Relaxed point defects in Bi12SnO20 (I23)

Each is one defect in a periodic cell, named by the atoms that it adds and removes. Nearby atoms may have rearranged, and its site needn't be the most stable one. Unless it was free, the lattice is the bulk crystal's, which may come from another functional.

One interstitial Ag atom (AgBi48O80Sn4, atomic moments summing to 0.7 μB), relaxed in r2SCAN:
133
Lattice="-10.2601 -10.2601 0 -10.2601 0 -10.2601 0 -10.2601 -10.2601" pbc="T T T"
O -18.521 -18.565 -18.597
O -12.141 -12.164 -18.602
Bi -10.304 -12.183 -17.303
Bi -10.03 -8.385 -17.282
O -7.662 -10.379 -16.762
O -13.008 -10.102 -16.73
O -16.523 -16.543 -16.537
O -14.252 -14.289 -16.534
O -11.665 -12.876 -15.578
O -8.869 -7.627 -15.526
Sn -15.391 -15.417 -15.385
Ag -11.095 -10.258 -15.39
O -8.867 -12.892 -15.258
Bi -13.65 -12.238 -15.269
Bi -6.938 -8.398 -15.238
O -11.67 -7.642 -15.199
O -14.252 -16.56 -14.254
O -16.505 -14.247 -14.258
O -13.006 -10.419 -14.049
O -7.663 -10.143 -14.019
Bi -12.092 -15.278 -13.576
Bi -8.395 -5.217 -13.571
O -13.466 -13.504 -13.462
Bi -10.028 -12.134 -13.501
Bi -10.307 -8.336 -13.474
O -7.069 -7.044 -13.455
O -10.136 -16.785 -12.848
O -10.35 -14.116 -12.812
O -15.509 -11.631 -12.773
O -5.222 -11.613 -12.795
O -15.262 -8.886 -12.785
O -5.013 -8.898 -12.799
O -10.135 -6.354 -12.761
O -10.362 -3.716 -12.844
O -12.187 -18.581 -12.192
O -18.574 -12.193 -12.194
O -8.258 -12.218 -12.186
O -12.139 -8.357 -12.175
Bi -15.247 -13.589 -12.089
Bi -17.231 -10.408 -12.062
Bi -6.941 -10.395 -12.072
Bi -13.549 -10.115 -12.064
Bi -3.271 -10.106 -12.067
Bi -5.269 -6.939 -12.11
O -12.804 -15.515 -11.618
O -7.707 -15.294 -11.618
O -12.799 -5.241 -11.621
O -7.665 -4.986 -11.62
O -11.38 -11.406 -11.42
O -9.108 -9.126 -11.396
Bi -12.062 -17.23 -10.404
Bi -8.43 -13.559 -10.389
O -14.022 -12.851 -10.373
O -3.764 -12.854 -10.363
O -16.734 -7.657 -10.377
O -6.48 -7.678 -10.384
Bi -12.065 -6.97 -10.403
Bi -8.433 -3.283 -10.412
Sn -10.259 -20.513 -10.258
Sn -10.26 -10.265 -10.266
O -14.022 -7.666 -10.157
Bi -8.429 -17.219 -10.133
Bi -12.064 -13.549 -10.117
O -6.476 -12.861 -10.144
O -16.743 -12.839 -10.137
O -3.759 -7.666 -10.148
Bi -8.431 -6.975 -10.108
Bi -12.067 -3.289 -10.114
O -9.12 -11.4 -9.126
O -11.391 -9.134 -9.113
O -1.12 -9.114 -9.106
O -9.107 -1.132 -9.13
O -7.706 -15.485 -8.903
O -12.805 -15.263 -8.901
O -7.666 -5.272 -8.9
O -12.801 -5.02 -8.898
Bi -13.533 -10.412 -8.452
Bi -3.29 -10.406 -8.455
Bi -6.97 -10.113 -8.459
Bi -5.271 -13.593 -8.423
Bi -17.2 -10.125 -8.448
Bi -15.231 -6.943 -8.414
Bi -4.986 -6.929 -8.433
Bi -5.271 -3.322 -8.411
O -12.187 -12.197 -8.33
O -8.315 -8.328 -8.328
O -10.137 -3.907 -7.755
O -10.351 -16.661 -7.708
O -10.135 -13.995 -7.671
O -15.273 -11.624 -7.72
O -5.005 -11.634 -7.735
O -15.482 -8.905 -7.724
O -5.249 -8.887 -7.748
O -10.364 -6.542 -7.675
O -7.058 -13.44 -7.077
O -13.439 -7.086 -7.079
O -3.204 -7.018 -7.06
O -7.07 -3.213 -7.068
Bi -10.405 -12.045 -6.973
Bi -10.102 -8.487 -6.971
Bi -8.419 -15.223 -6.944
Bi -12.076 -5.305 -6.949
Bi -1.832 -5.241 -6.943
Bi -8.394 -5.041 -6.949
O -7.661 -10.367 -6.496
O -12.837 -10.159 -6.494
O -6.245 -6.274 -6.265
O -3.993 -3.959 -6.27
Bi -6.938 -12.098 -5.288
Bi -13.575 -8.427 -5.286
Bi -3.393 -8.28 -5.252
Bi -6.936 -1.861 -5.284
O -11.613 -12.783 -5.236
O -8.896 -7.73 -5.239
Sn -5.129 -5.102 -5.137
O -8.893 -12.788 -5.023
Bi -6.941 -8.422 -4.974
O -11.615 -7.736 -5.025
Bi -3.312 -1.833 -4.973
O -3.991 -6.231 -3.99
O -6.262 -3.978 -3.987
O -12.835 -10.361 -3.765
O -7.661 -10.153 -3.765
Bi -10.1 -12.032 -3.291
Bi -10.407 -8.475 -3.288
Bi -8.42 -5.297 -3.316
Bi -1.814 -4.956 -3.31
O -7.057 -7.079 -3.184
O -3.18 -3.176 -3.181
Bi -5.268 -6.928 -1.837
Bi -4.972 -3.315 -1.846
O -1.131 -1.126 -1.15
O -9.119 -9.118 -1.14

One interstitial P atom (Bi24O40PSn2, charge -3), loosely relaxed in r2SCAN:
67
Lattice="0 0 -10.2601 0 10.2601 0 10.2601 0 0" pbc="T T T"
O 3.796 7.586 -10.156
O 3.685 2.5 -10.124
O 6.42 2.586 -10.085
Sn 10.113 10.062 -10.114
Bi 1.701 3.152 -9.921
O 9.056 1.231 -9.189
O 7.809 5.205 -9.043
O 8.697 8.818 -8.984
O 1.186 9.088 -8.98
Bi 6.956 0.072 -8.841
O 2.52 4.955 -8.789
Bi 3.25 0.151 -8.4
Bi 5.243 3.33 -8.42
Bi 5.22 7.01 -8.432
O 1.806 1.9 -8.139
O 5.19 9.028 -7.924
O 10.196 6.49 -7.757
O 10.192 3.849 -7.671
O 4.926 1.441 -7.615
O 7.205 3.09 -7.299
O 7.228 7.196 -7.247
Bi 8.434 5.195 -7.045
O 3.326 6.992 -6.961
Bi 9.96 8.417 -6.961
Bi 10.205 1.911 -6.905
Bi 1.86 5.288 -6.831
O 8.056 0.001 -6.709
O 2.595 10.122 -6.424
O 3.571 3.94 -5.957
Bi 6.672 2.458 -5.259
P 7.728 0.004 -5.164
Sn 5.028 5.175 -5.194
O 1.295 7.667 -5.158
Bi 6.751 7.814 -5.156
Bi 3.257 8.365 -5.221
O 1.179 2.47 -5.13
O 8.87 7.398 -5.121
Bi 3.159 1.813 -4.89
O 8.741 2.829 -4.836
O 9.143 10.255 -4.525
O 3.826 6.201 -3.907
O 2.407 0.027 -3.665
O 5.941 4.102 -3.634
Bi 8.394 5.246 -3.284
Bi 0.12 8.389 -3.264
Bi 10.028 1.849 -3.174
Bi 1.76 4.935 -3.206
O 2.954 3.054 -2.999
O 7.097 7.08 -2.992
O 5.089 1.307 -2.512
O 10.082 6.424 -2.483
O 4.842 8.777 -2.544
O 10.222 3.834 -2.401
O 8.155 1.917 -1.95
Bi 5.175 6.825 -1.871
Bi 6.909 10.251 -1.921
Bi 4.833 3.249 -1.779
O 1.892 8.219 -1.832
Bi 3.192 10.017 -1.729
O 9.172 9.189 -1.384
O 7.636 4.987 -1.345
O 2.509 5.201 -1.28
O 1.067 1.033 -0.88
Bi 8.415 3.252 -0.162
Bi 8.435 6.914 -0.065
O 6.45 7.574 -0.108
Bi 1.846 6.894 -0.027

One interstitial P atom (Bi24O40PSn2, charge -1), loosely relaxed in r2SCAN:
67
Lattice="0 0 -10.2601 0 10.2601 0 10.2601 0 0" pbc="T T T"
Bi 8.495 3.103 -10.177
Bi 8.39 6.806 -10.082
O 3.76 7.877 -10.064
O 6.525 2.468 -10.019
O 9.142 0.897 -9.323
O 2.845 5.334 -9.02
O 1.067 9.118 -8.992
O 7.559 5.213 -8.862
Bi 7.019 10.042 -8.567
Bi 5.008 3.146 -8.502
Bi 4.879 6.866 -8.445
Bi 3.513 10.14 -8.297
P 1.485 2.751 -8.206
O 8.324 8.242 -8.191
O 2.924 2.111 -7.851
O 0.005 6.265 -7.936
O 5.266 1.179 -7.768
O 8.946 3.094 -7.825
O 5.282 8.848 -7.7
Bi 1.91 5.201 -7.075
Bi 10.183 8.213 -7.132
O 3.186 7.221 -7.046
Bi 9.899 1.442 -6.873
Bi 8.257 4.907 -6.902
O 7.721 0.322 -6.66
O 6.46 3.589 -6.591
O 2.696 10.06 -6.361
O 3.752 4.1 -6.217
O 6.342 6.317 -6.193
Sn 5.3 4.894 -5.281
Bi 6.775 1.735 -5.193
O 1.156 2.39 -5.2
O 9.028 7.638 -5.189
Bi 3.52 8.359 -5.165
Bi 3.148 1.825 -5.057
O 8.753 2.481 -5.05
Bi 7.041 8.269 -5.004
O 1.715 7.536 -4.51
O 4.208 6.093 -4.079
O 6.274 3.835 -3.9
O 7.691 10.158 -3.835
O 2.623 0.13 -3.714
Bi 2.124 5.25 -3.545
Bi 10.073 1.881 -3.323
Bi 0.147 8.526 -3.297
O 3.256 3.282 -3.154
Bi 8.592 5.293 -3.21
O 7.089 7.133 -3.161
O 0.088 3.852 -2.711
O 5.29 1.318 -2.618
O 4.778 8.758 -2.615
O 10.19 6.594 -2.503
Bi 5.135 3.297 -1.967
O 8.253 1.949 -1.922
Bi 5.277 6.88 -1.859
Bi 7.13 0.112 -1.826
Bi 3.426 10.247 -1.795
O 2.832 5.899 -1.679
O 1.558 8.882 -1.487
O 7.835 5.053 -1.274
O 9.101 9.234 -1.327
O 1.136 1.393 -1.129
Bi 1.87 3.402 -0.476
O 3.78 2.532 -0.224
Sn 0.202 10.14 -0.196
Bi 1.847 7.027 -0.101
O 6.475 7.642 -0.064

One interstitial P atom (Bi24O40PSn2, charge +1), loosely relaxed in r2SCAN:
67
Lattice="0 0 -10.2601 0 10.2601 0 10.2601 0 0" pbc="T T T"
O 6.376 2.708 -10.216
Sn 10.243 0.228 -10.13
Bi 8.409 6.946 -10.062
O 3.682 7.846 -10.081
O 8.494 0.965 -9.477
O 1.073 9.107 -9.185
O 2.679 5.162 -9.018
O 7.67 5.206 -8.907
Bi 5.14 3.277 -8.466
Bi 3.367 0.006 -8.4
Bi 4.767 6.91 -8.444
Bi 6.986 10.006 -8.432
P 0.596 2.078 -8.23
O 8.278 8.208 -8.209
O 2.141 2.357 -8.142
O 10.135 3.46 -8.129
O 4.993 1.316 -7.745
O 0.06 6.248 -7.71
O 4.897 8.854 -7.606
O 6.925 3.191 -7.098
Bi 1.89 5.065 -7.072
O 3.083 6.936 -6.983
Bi 10.152 8.179 -6.967
Bi 8.263 4.911 -6.917
O 7.814 0.164 -6.527
O 2.466 10.143 -6.501
O 3.969 4.054 -6.269
O 6.412 6.165 -6.307
Bi 0.023 0.959 -5.931
Bi 6.93 1.859 -5.293
Bi 3.293 8.409 -5.288
O 1.352 2.518 -5.153
Sn 5.189 5.116 -5.151
O 8.929 7.65 -5.18
O 8.925 2.504 -5.122
Bi 3.346 1.902 -4.985
O 1.366 7.686 -4.948
Bi 7.003 8.435 -4.939
O 6.389 3.947 -4.115
O 4.09 6.29 -4.006
O 2.652 0.188 -3.767
O 7.749 10.123 -3.766
Bi 1.955 5.112 -3.444
O 3.288 3.333 -3.289
Bi 8.536 5.403 -3.252
O 7.077 7.098 -3.166
Bi 0.166 8.594 -3.238
Bi 10.203 1.922 -2.987
O 5.308 1.384 -2.587
O 0.274 3.924 -2.468
O 10.184 6.63 -2.502
O 5.053 8.949 -2.545
O 8.259 2.086 -1.99
O 2.01 8.438 -1.976
Bi 5.149 3.358 -1.924
Bi 7.113 0.178 -1.781
Bi 5.289 7.008 -1.828
Bi 3.406 10.234 -1.835
O 2.626 5.401 -1.466
O 7.751 5.099 -1.333
O 1.108 1.27 -1.177
O 9.27 9.308 -1.19
O 3.774 2.714 -0.309
Bi 1.934 3.672 -0.226
Bi 1.7 7.222 -0.217
Bi 8.368 3.316 -0.077
O 6.47 7.708 -0.067

One interstitial P atom (Bi24O40PSn2, charge +3), relaxed in r2SCAN:
67
Lattice="0 0 -10.2601 0 10.2601 0 10.2601 0 0" pbc="T T T"
O 6.531 2.48 -10.167
Bi 1.84 3.235 -10.175
Bi 8.474 6.941 -10.15
O 3.828 7.644 -10.108
O 1.138 9.087 -9.153
O 9.124 1.096 -9.11
O 2.603 4.975 -8.946
O 7.728 5.248 -8.923
Bi 3.338 0.207 -8.464
Bi 5.281 3.294 -8.481
O 8.459 8.344 -8.371
Bi 7.023 9.99 -8.416
O 1.959 1.954 -8.344
Bi 4.966 6.932 -8.343
O 0.167 6.434 -7.828
O 5.039 1.372 -7.687
O 10.14 3.781 -7.699
O 5.3 8.873 -7.613
Bi 0.124 8.439 -7.258
O 3.092 7.105 -7.13
Bi 0.172 1.818 -7.001
O 7.035 3.341 -7.037
Bi 8.485 5.04 -6.99
Bi 1.85 5.206 -7.006
O 2.48 10.155 -6.565
O 7.8 0.203 -6.385
O 4.005 3.977 -6.326
O 6.262 6.312 -6.092
O 1.355 2.571 -5.25
O 8.48 8.284 -5.317
Bi 3.143 8.452 -5.331
Bi 6.83 2.174 -5.225
P 8.649 9.847 -5.153
Sn 5.059 5.068 -5.103
Bi 3.307 1.834 -5.018
O 8.861 2.651 -4.96
O 1.229 7.673 -5.033
Bi 6.287 8.073 -4.707
O 6.309 3.99 -4.013
O 4.172 6.404 -3.979
O 7.625 10.15 -3.932
O 2.584 0.116 -3.769
Bi 10.201 1.863 -3.357
O 3.304 3.258 -3.295
Bi 1.885 5.031 -3.318
Bi 8.517 5.23 -3.261
O 7.106 6.992 -3.091
Bi 0.293 8.46 -3.134
O 5.333 1.373 -2.594
O 0.2 3.809 -2.594
O 10.22 6.47 -2.547
O 5.128 8.844 -2.528
O 8.394 1.948 -1.963
O 2.078 8.263 -1.934
Bi 7.047 0.249 -1.78
Bi 5.001 3.313 -1.835
Bi 3.36 10.107 -1.839
Bi 5.278 6.921 -1.657
O 2.654 5.211 -1.377
O 7.755 4.983 -1.338
O 9.145 9.16 -1.19
O 1.242 1.092 -1.126
O 3.795 2.51 -0.155
Bi 8.472 3.263 -0.11
Bi 1.889 6.859 -0.128
Sn 0.015 0.019 -0.027
O 6.52 7.723 -0.005

One interstitial P atom (Bi24O40PSn2, charge +5), loosely relaxed in r2SCAN:
67
Lattice="0 0 -10.2601 0 10.2601 0 10.2601 0 0" pbc="T T T"
O 6.516 7.673 -10.162
Bi 1.772 6.832 -10.108
Bi 1.709 3.161 -9.953
O 3.621 7.68 -9.665
O 8.643 1.264 -9.435
O 8.036 5.058 -9.164
Bi 5.131 2.885 -8.773
O 2.695 5.025 -8.827
Bi 6.989 9.438 -8.775
O 0.769 9.53 -8.684
O 5.272 0.83 -8.563
Bi 3.489 9.854 -8.483
Bi 5.015 6.581 -8.334
O 2.286 1.969 -8.229
P 8.51 1.819 -7.973
O 8.34 7.833 -8.018
O 9.761 2.724 -7.762
O 7.311 2.772 -7.769
O 5.264 8.606 -7.682
O 0.183 6.058 -7.389
Bi 8.494 4.904 -7.108
O 8.402 0.614 -7.038
Bi 10.145 8.099 -6.885
Bi 0.945 1.082 -6.82
Bi 2.174 4.905 -6.784
O 3.669 6.527 -6.51
O 2.818 10.045 -6.447
O 6.53 6.111 -6.312
O 4.127 3.833 -6.108
O 1.511 2.546 -5.291
Sn 5.077 5.328 -5.193
Bi 6.957 8.422 -5.083
O 8.939 3.064 -4.971
O 8.956 7.763 -5.009
Bi 3.388 8.58 -4.816
Bi 3.533 2 -4.732
Bi 7.059 2.179 -4.651
O 1.513 7.738 -4.507
O 6.211 4.16 -3.972
O 7.429 10.179 -3.871
O 4.088 6.301 -3.76
O 2.476 0.141 -3.676
Bi 0.004 2.196 -3.508
Bi 8.425 5.558 -3.496
Bi 1.745 5.346 -3.253
O 6.858 7.233 -3.302
Bi 0.038 8.674 -3.186
O 2.954 3.336 -3.148
O 5.08 1.615 -2.736
O 0.008 4.068 -2.576
O 7.941 2.139 -2.545
O 10.043 6.721 -2.46
O 4.682 8.976 -2.435
Bi 6.793 0.332 -1.895
Bi 4.809 3.594 -1.927
Bi 5.194 7.014 -1.874
Bi 3.126 0.13 -1.677
O 7.634 5.322 -1.515
O 2.592 5.615 -1.353
O 1.43 8.863 -1.255
O 0.979 1.397 -0.986
O 8.782 9.316 -1.046
Bi 8.338 3.447 -0.593
O 3.662 2.624 -0.257
O 6.334 2.803 -0.321
Sn 0.049 10.138 -0.131
Bi 8.494 6.88 -0.046

One interstitial P atom (Bi24O40PSn2, charge -2, atomic moments summing to 0.6 μB), loosely relaxed in r2SCAN:
67
Lattice="0 0 -10.2601 0 10.2601 0 10.2601 0 0" pbc="T T T"
Bi 8.505 3.116 -10.182
Bi 8.434 6.787 -10.075
O 3.776 7.872 -10.064
O 6.512 2.47 -10.039
O 9.149 0.894 -9.315
O 2.866 5.354 -9.024
O 1.077 9.099 -9.001
O 7.541 5.214 -8.864
Bi 7.033 10.024 -8.561
Bi 4.99 3.13 -8.545
Bi 4.887 6.858 -8.454
Bi 3.521 10.124 -8.294
P 1.5 2.752 -8.216
O 8.347 8.234 -8.19
O 0.014 6.258 -8.012
O 5.273 1.17 -7.778
O 2.926 2.094 -7.835
O 8.895 3.079 -7.837
O 5.299 8.838 -7.689
Bi 1.892 5.201 -7.091
Bi 10.205 8.205 -7.117
O 3.207 7.208 -7.031
Bi 9.901 1.436 -6.899
Bi 8.257 4.899 -6.912
O 7.715 0.313 -6.649
O 6.457 3.592 -6.574
O 2.699 10.04 -6.362
O 3.737 4.106 -6.201
O 6.354 6.314 -6.171
Sn 5.296 4.889 -5.275
Bi 6.777 1.743 -5.186
O 1.168 2.387 -5.205
O 9.017 7.632 -5.2
Bi 3.528 8.355 -5.152
Bi 3.16 1.839 -5.068
O 8.755 2.477 -5.052
Bi 7.033 8.267 -5
O 1.724 7.541 -4.474
O 4.205 6.102 -4.086
O 6.271 3.841 -3.885
O 7.69 10.151 -3.826
O 2.64 0.14 -3.717
Bi 2.135 5.253 -3.552
Bi 10.08 1.872 -3.336
Bi 0.137 8.527 -3.284
O 3.277 3.286 -3.198
Bi 8.581 5.29 -3.214
O 7.084 7.138 -3.156
O 0.075 3.85 -2.743
O 5.283 1.325 -2.598
O 4.784 8.773 -2.603
O 10.175 6.594 -2.495
O 8.262 1.944 -1.942
Bi 5.105 3.306 -1.939
Bi 3.42 0.001 -1.793
Bi 7.132 0.122 -1.817
Bi 5.286 6.901 -1.822
O 2.841 5.905 -1.686
O 1.545 8.895 -1.5
O 7.817 5.056 -1.28
O 9.097 9.227 -1.312
O 1.103 1.42 -1.13
Bi 1.79 3.467 -0.464
O 3.768 2.551 -0.206
Sn 0.21 10.142 -0.194
Bi 1.835 7.001 -0.091
O 6.496 7.641 -0.054

One interstitial P atom (Bi24O40PSn2, charge +2, atomic moments summing to 0.8 μB), loosely relaxed in r2SCAN:
67
Lattice="0 0 -10.2601 0 10.2601 0 10.2601 0 0" pbc="T T T"
Bi 1.842 3.249 -10.158
Bi 8.472 6.943 -10.153
O 3.826 7.61 -10.215
O 6.544 2.55 -10.017
O 1.17 9.121 -9.213
O 9.203 1.144 -9.093
O 2.561 5.006 -8.953
O 7.661 5.344 -8.852
Bi 3.37 0.266 -8.473
O 8.495 8.501 -8.548
Bi 7.02 10.216 -8.544
Bi 5.262 3.389 -8.406
Bi 4.994 7.018 -8.437
O 1.967 2.019 -8.288
O 0.123 6.478 -7.861
O 5.28 8.974 -7.781
O 5.022 1.447 -7.653
O 10.101 3.821 -7.639
Bi 0.11 8.503 -7.347
O 3.084 7.156 -7.21
Bi 0.2 1.855 -6.974
Bi 8.459 5.103 -6.952
Bi 1.836 5.292 -7.008
O 6.989 3.415 -6.92
O 2.515 10.177 -6.565
O 7.971 0.354 -6.392
O 3.951 4.021 -6.288
O 6.235 6.37 -6.092
O 8.499 8.312 -5.462
Bi 3.151 8.432 -5.366
Bi 6.84 2.121 -5.169
O 1.344 2.576 -5.174
P 8.751 9.874 -5.217
Sn 5.076 5.091 -5.105
O 1.241 7.646 -5.094
Bi 3.288 1.822 -4.984
O 8.801 2.717 -4.765
Bi 6.365 8.158 -4.742
O 6.247 3.97 -3.977
O 4.051 6.325 -3.977
O 7.759 10.136 -4
O 2.609 0.067 -3.783
Bi 10.161 1.791 -3.264
Bi 1.88 4.921 -3.326
Bi 8.515 5.14 -3.277
O 3.269 3.148 -3.183
O 7.094 6.962 -3.171
Bi 0.284 8.393 -3.195
O 10.222 6.409 -2.59
O 5.083 8.763 -2.574
O 5.349 1.28 -2.465
O 0.161 3.75 -2.524
O 2.061 8.221 -1.989
Bi 5.023 3.229 -1.777
Bi 5.254 6.817 -1.758
Bi 3.368 10.045 -1.84
O 8.475 1.737 -1.716
Bi 7.027 0.005 -1.637
O 7.716 4.886 -1.378
O 2.62 5.177 -1.377
O 9.192 9.077 -1.198
O 1.261 1.085 -1.145
Bi 1.866 6.855 -0.173
Sn 10.255 0.029 -0.071
O 3.802 2.524 -0.061
Bi 8.493 3.244 -0.076
O 6.507 7.649 -0.124

One interstitial P atom (Bi24O40PSn2, charge +4, atomic moments summing to 0.8 μB), loosely relaxed in r2SCAN:
67
Lattice="0 0 -10.2601 0 10.2601 0 10.2601 0 0" pbc="T T T"
Bi 1.844 3.565 -10.247
Bi 8.514 7.179 -10.242
Sn 10.058 0.096 -10.09
O 3.69 7.858 -9.869
O 1.158 9.125 -9.295
O 7.756 5.386 -8.98
O 2.785 5.022 -8.884
Bi 5.026 3.236 -8.576
Bi 5.173 6.883 -8.607
Bi 3.379 10.126 -8.561
O 8.566 8.515 -8.475
Bi 6.931 10.132 -8.503
O 2.091 1.992 -8.281
O 5.066 1.252 -7.874
O 0.479 6.497 -7.922
O 0.266 3.604 -7.813
O 5.359 8.849 -7.819
O 10.047 1.13 -7.633
P 0.837 2.24 -7.419
O 6.946 3.321 -7.237
Bi 0.169 8.393 -7.144
Bi 8.286 5 -7.004
Bi 1.976 5.249 -6.959
O 3.761 6.64 -6.672
O 2.59 9.723 -6.689
O 7.488 0.175 -6.491
O 6.528 6.225 -6.367
O 4.05 3.788 -6.205
O 1.197 2.249 -5.894
Bi 9.308 0.593 -5.473
Bi 6.493 2.267 -5.385
Sn 5.015 5.32 -5.383
O 8.974 7.87 -5.344
Bi 3.387 8.377 -5.158
Bi 6.964 8.345 -5.065
Bi 3.202 1.79 -5.03
O 8.575 2.505 -5.023
O 1.453 7.578 -5.015
O 6.271 4.159 -4.277
O 4.085 6.223 -3.877
O 7.754 10.116 -3.883
O 2.466 0.052 -3.822
Bi 8.441 5.292 -3.368
O 2.847 3.038 -3.309
Bi 1.834 5.115 -3.287
Bi 0.249 8.443 -3.33
O 7.107 7.065 -3.235
O 5.221 1.403 -2.76
Bi 0.041 1.925 -2.799
O 10.163 6.515 -2.614
O 5.035 8.914 -2.618
O 0.138 3.938 -2.314
Bi 6.997 0.19 -1.955
Bi 4.875 3.32 -1.957
Bi 5.337 6.935 -1.963
O 2.07 8.251 -1.999
Bi 3.326 10.097 -1.902
O 8.386 1.959 -1.843
O 7.62 5.058 -1.455
O 2.652 5.224 -1.358
O 9.123 9.201 -1.199
O 1.016 1.238 -1.006
O 3.692 2.591 -0.269
Bi 8.273 3.516 -0.153
O 6.318 2.766 -0.097
Bi 1.805 7.09 -0.128
O 6.509 7.804 -0.112

One interstitial P atom (Bi24O40PSn2, atomic moments summing to 0.6 μB), loosely relaxed in r2SCAN:
67
Lattice="0 0 -10.2601 0 10.2601 0 10.2601 0 0" pbc="T T T"
Bi 8.504 3.116 -10.173
Bi 8.392 6.823 -10.093
O 6.539 2.463 -9.994
O 3.75 7.858 -10.042
O 9.171 0.914 -9.314
O 2.8 5.246 -9.057
O 1.083 9.108 -9.008
O 7.571 5.245 -8.853
Bi 7.041 10.078 -8.571
Bi 5.024 3.128 -8.518
Bi 4.964 6.863 -8.493
P 1.452 2.681 -8.28
Bi 3.527 10.091 -8.307
O 8.317 8.268 -8.201
O 2.858 2.101 -7.889
O 0.072 6.339 -7.872
O 5.241 1.169 -7.751
O 8.954 3.128 -7.815
O 5.287 8.825 -7.717
Bi 1.985 5.307 -7.103
Bi 10.162 8.291 -7.124
O 3.188 7.149 -7.031
Bi 8.258 4.939 -6.892
Bi 9.842 1.494 -6.787
O 7.741 0.375 -6.665
O 6.466 3.604 -6.594
O 2.704 10.032 -6.376
O 3.737 4.108 -6.19
O 6.336 6.332 -6.201
Sn 5.304 4.9 -5.289
Bi 6.742 1.756 -5.172
O 1.139 2.405 -5.171
O 9.022 7.648 -5.192
Bi 3.51 8.374 -5.126
Bi 3.128 1.83 -5.041
O 8.736 2.489 -5.026
Bi 7.036 8.273 -4.997
O 1.704 7.509 -4.531
O 4.213 6.085 -4.066
O 6.269 3.826 -3.91
O 7.694 10.168 -3.839
O 2.628 0.099 -3.73
Bi 2.124 5.243 -3.552
Bi 10.067 1.876 -3.288
Bi 0.136 8.514 -3.309
Bi 8.599 5.282 -3.197
O 7.086 7.126 -3.164
O 3.241 3.257 -3.124
O 0.091 3.845 -2.669
O 5.293 1.302 -2.637
O 4.752 8.733 -2.639
O 10.194 6.587 -2.506
Bi 5.151 3.276 -1.967
O 8.239 1.954 -1.909
Bi 5.269 6.856 -1.89
Bi 7.129 0.105 -1.832
Bi 3.423 10.235 -1.8
O 2.816 5.875 -1.68
O 1.559 8.868 -1.495
O 7.831 5.063 -1.263
O 9.098 9.231 -1.327
O 1.158 1.382 -1.128
Bi 1.915 3.424 -0.556
O 3.803 2.52 -0.227
Sn 0.204 10.136 -0.199
Bi 1.831 7.038 -0.112
O 6.457 7.625 -0.051

One interstitial Mg atom (Bi24MgO40Sn2, charge +2), loosely relaxed in r2SCAN:
67
Lattice="0 0 -10.2601 0 10.2601 0 10.2601 0 0" pbc="T T T"
O 6.517 2.654 -10.19
Bi 1.866 3.322 -10.095
Bi 8.417 6.905 -10.127
O 3.728 7.685 -10.063
O 8.881 1.071 -9.282
O 1.04 9.184 -9.041
O 2.609 5.046 -8.864
O 7.826 5.142 -8.94
Bi 6.865 9.842 -8.568
Bi 3.396 0.06 -8.439
Bi 5.244 3.242 -8.426
Bi 4.908 6.832 -8.39
O 2.259 2.066 -8.238
O 8.259 8.147 -8.217
O 5.126 1.239 -7.842
O 9.922 3.33 -7.651
Mg 8.446 1.977 -7.617
O 0.137 6.373 -7.639
O 5.158 8.798 -7.643
O 7.03 3.182 -7.048
Bi 8.526 4.96 -6.974
O 3.175 7.026 -6.974
Bi 10.091 8.34 -6.96
Bi 1.966 5.226 -6.88
Bi 0.784 1.559 -6.797
O 7.708 0.335 -6.741
O 2.628 10.222 -6.475
O 4.014 4.035 -6.232
O 6.331 6.266 -6.236
O 8.894 7.664 -5.18
Bi 3.306 8.417 -5.197
Bi 6.924 1.753 -5.107
O 8.913 2.381 -5.095
O 1.54 2.596 -5.148
Sn 5.177 5.145 -5.093
Bi 6.91 8.3 -5.019
O 1.359 7.73 -4.947
Bi 3.52 1.902 -4.707
O 6.279 3.94 -3.985
O 4.015 6.314 -3.987
O 7.597 10.123 -3.816
O 2.591 0.168 -3.708
Bi 8.411 5.325 -3.369
Bi 10.094 1.827 -3.292
Bi 1.81 5.036 -3.271
Bi 0.094 8.475 -3.257
O 6.965 7.054 -3.231
O 3.191 3.27 -3.073
O 5.209 1.424 -2.592
O 0.05 3.808 -2.633
O 10.11 6.515 -2.563
O 4.959 8.936 -2.469
O 8.221 1.992 -2.103
Bi 6.931 0.163 -1.843
Bi 5.06 3.368 -1.78
Bi 5.206 6.966 -1.82
O 1.86 8.39 -1.842
Bi 3.228 10.143 -1.73
O 7.687 5.072 -1.41
O 2.471 5.285 -1.3
O 9.043 9.135 -1.166
O 1.068 1.198 -1.07
Bi 8.477 3.328 -0.321
O 3.8 2.593 -0.137
Bi 1.763 7.002 -0.079
O 6.443 7.602 -0.036
Sn 10.195 10.243 -0.016
